Relaxed structures: P4mm BaTiO3(110) on I-42d CuInS2(110)

2 cells of BaTiO3(110) on 1 of CuInS2(110), with [1-1-1] along [1-11]; the film is strained by −1.3% and −3.7% in the plane and +2.3% along its normal. The learned potential PET-MAD placed the film on the substrate, for up to three pairs of terminations. DFT then relaxed up to 6 Å on each side of the interface, with the rest of the substrate held and the rest of the film rigid, and the same atoms of each slab alone.

The interface (14 Ba, 12 Cu, 12 In, 42 O, 24 S and 14 Ti atoms), relaxed in r2SCAN+rVV10:
118
Lattice="6.7768 0 0 -2.3177 6.3681 0 0 0 56" pbc="T T F"
S 1.046 3.769 6.771
S 5.702 0.843 6.895
In 1.35 5.997 7.504
Cu -0.854 2.984 7.572
Cu 2.058 3.312 8.753
S 4.342 3.916 8.841
In 0.067 0.03 8.921
S 2.329 0.976 9.06
S 1.138 4.064 10.746
In 5.593 3.179 10.855
Cu 1.089 6.367 10.855
S 5.591 0.704 10.98
S 2.187 0.704 12.692
Cu 0 0 12.805
In 2.23 3.184 12.805
S 4.546 4.072 12.918
S 5.705 0.888 14.635
In 3.388 0 14.748
Cu -1.159 3.184 14.748
S 1.028 3.888 14.861
S 4.416 3.888 16.579
In 0 0 16.692
Cu 2.23 3.184 16.692
S 2.316 0.888 16.805
S 1.157 4.072 18.523
Cu 3.388 0 18.635
In -1.159 3.184 18.635
S 5.575 0.704 18.748
S 2.187 0.704 20.466
Cu 0 0 20.579
In 2.23 3.184 20.579
S 4.546 4.072 20.692
S 5.705 0.888 22.41
In 3.388 0 22.522
Cu -1.159 3.184 22.522
S 1.028 3.888 22.635
S 4.407 3.873 24.34
Cu 2.227 3.181 24.463
In -2.307 6.349 24.452
S 2.314 0.9 24.586
S 1.113 4.139 26.226
In -1.131 3.14 26.366
Cu 3.309 0.046 26.491
S 5.554 0.679 26.512
Cu -1.896 6.24 27.796
S 4.508 4.074 28.345
S 2.32 0.844 28.391
In 2.019 3.357 28.374
O 0.225 2.607 29.543
O 2.153 5.257 29.551
Ba 4.597 1.559 30.401
O 0.017 0.016 30.816
Ba -0.115 4.878 30.75
Ti 1.039 1.712 30.887
O 2.473 3.042 30.853
Ti 3.249 4.862 30.93
O 2.335 0.761 32.226
O 4.577 3.953 32.207
O 0.058 2.401 32.259
O 2.248 5.546 32.268
Ba 0 0.035 33.7
Ti 3.326 0.08 33.656
O 4.567 1.586 33.666
Ba 2.24 3.203 33.697
Ti 5.556 3.245 33.651
O 0.009 4.775 33.67
O 2.305 0.801 35.066
O 0.034 2.387 35.14
O 4.534 3.98 35.056
O 2.266 5.572 35.144
O 0.08 0.005 36.541
Ti 1.032 1.639 36.54
Ba 4.492 1.616 36.54
O 2.31 3.189 36.541
Ba -0.055 4.8 36.54
Ti 3.262 4.823 36.54
O 0.044 2.389 37.95
O 2.273 5.573 37.95
O 2.316 0.797 38.011
O 4.546 3.981 38.011
Ti 3.306 0.047 39.416
Ba 6.766 0.024 39.417
O 4.583 1.597 39.417
Ba 2.219 3.208 39.417
Ti 5.535 3.231 39.416
O 0.036 4.781 39.417
O 2.317 0.797 40.826
O 4.547 3.981 40.826
O 0.042 2.389 40.887
O 2.272 5.573 40.887
O 0.08 0.005 42.294
Ti 1.032 1.639 42.293
Ba 4.492 1.616 42.293
O 2.31 3.189 42.294
Ba -0.055 4.8 42.293
Ti 3.262 4.823 42.293
O 0.044 2.389 43.702
O 2.273 5.573 43.702
O 2.316 0.797 43.764
O 4.546 3.981 43.764
Ba 0.005 0.028 45.132
Ba 2.234 3.212 45.132
Ti 3.311 0.07 45.19
O 4.567 1.596 45.177
Ti 5.541 3.254 45.19
O 0.02 4.78 45.177
O 2.366 0.759 46.637
O 0.04 2.385 46.553
O 4.595 3.943 46.637
O 2.27 5.569 46.553
Ti 0.964 1.737 47.961
Ti 3.194 4.921 47.961
O 2.39 3.115 48.072
O -2.157 6.299 48.072
Ba 4.524 1.618 48.187
Ba -0.023 4.802 48.187
O -0.013 2.424 49.235
O 2.216 5.608 49.235

The strained slab of P4mm BaTiO3(110) alone (14 Ba, 42 O and 14 Ti atoms), relaxed in r2SCAN+rVV10:
70
Lattice="6.7768 0 0 -2.3177 6.3681 0 0 0 33.6" pbc="T T F"
O -0.05 2.445 6.991
O 2.179 5.629 6.991
Ba 4.498 1.632 8.055
O 2.361 3.129 8.148
Ba -0.049 4.816 8.055
O -2.187 6.313 8.148
Ti 0.938 1.752 8.249
Ti 3.167 4.936 8.249
O 2.339 0.773 9.582
O 4.569 3.957 9.582
O 0.019 2.397 9.668
O 2.248 5.581 9.668
Ti 3.295 0.092 11.035
O 4.542 1.605 11.041
Ti 5.524 3.276 11.035
O -0.005 4.789 11.041
Ba -0.014 0.042 11.073
Ba 2.215 3.226 11.073
O 2.279 0.819 12.441
O 4.509 4.003 12.44
O 0.012 2.406 12.527
O 2.242 5.59 12.527
O 0.057 0.023 13.924
Ba 4.469 1.634 13.923
Ti 1.009 1.657 13.923
O 2.286 3.207 13.924
Ba -0.078 4.818 13.923
Ti 3.238 4.841 13.923
O 0.02 2.407 15.332
O 2.25 5.591 15.332
O 2.292 0.815 15.394
O 4.522 3.999 15.394
Ba 6.742 0.042 16.8
Ti 3.282 0.065 16.799
O 4.56 1.615 16.8
Ba 2.195 3.226 16.8
Ti 5.512 3.249 16.799
O 0.013 4.799 16.8
O 2.294 0.815 18.209
O 4.523 3.999 18.209
O 0.019 2.407 18.27
O 2.248 5.591 18.27
O 0.057 0.023 19.677
Ba 4.469 1.634 19.676
Ti 1.009 1.657 19.676
O 2.286 3.207 19.677
Ba -0.078 4.818 19.676
Ti 3.238 4.841 19.676
O 2.292 0.815 21.147
O 0.02 2.407 21.085
O 4.522 3.999 21.147
O 2.25 5.591 21.085
Ba 6.758 0.046 22.515
Ba 2.211 3.23 22.515
Ti 3.287 0.088 22.573
O 4.544 1.614 22.56
Ti 5.517 3.272 22.573
O -0.003 4.798 22.56
O 0.016 2.403 23.936
O 2.246 5.587 23.936
O 2.342 0.777 24.02
O 4.571 3.961 24.02
Ti 0.941 1.755 25.344
Ti 3.17 4.939 25.344
O 2.366 3.133 25.455
O -2.181 6.317 25.455
Ba 4.501 1.636 25.57
Ba -0.047 4.82 25.57
O -0.037 2.442 26.618
O 2.193 5.626 26.618
